Relaxed structures: I41md NbP(001) on Fm-3m YN(100)

1 cell of NbP(001) on 1 of YN(100), with [100] along [011]; the film is strained by +3.6% and +3.6% in the plane and −3.1% along its normal. The learned potential PET-MAD placed the film on the substrate, for up to three pairs of terminations. DFT then relaxed up to 6 Å on each side of the interface, with the rest of the substrate held and the rest of the film rigid, and the same atoms of each slab alone.

The strained slab of I41md NbP(001) alone (5 Nb and 5 P atoms), relaxed in r2SCAN+rVV10:
10
Lattice="3.4554 0 0 0 3.4554 0 0 0 25.6" pbc="T T F"
Nb 1.734 1.725 6.95
P 0.006 3.453 7.378
Nb 0.01 1.725 9.383
P 1.737 3.452 10.314
Nb 0.009 3.452 12.2
P 1.739 1.725 13.087
Nb 1.747 3.452 14.946
P 0.018 1.724 15.859
Nb 1.749 1.721 17.779
P 0.021 3.447 18.582
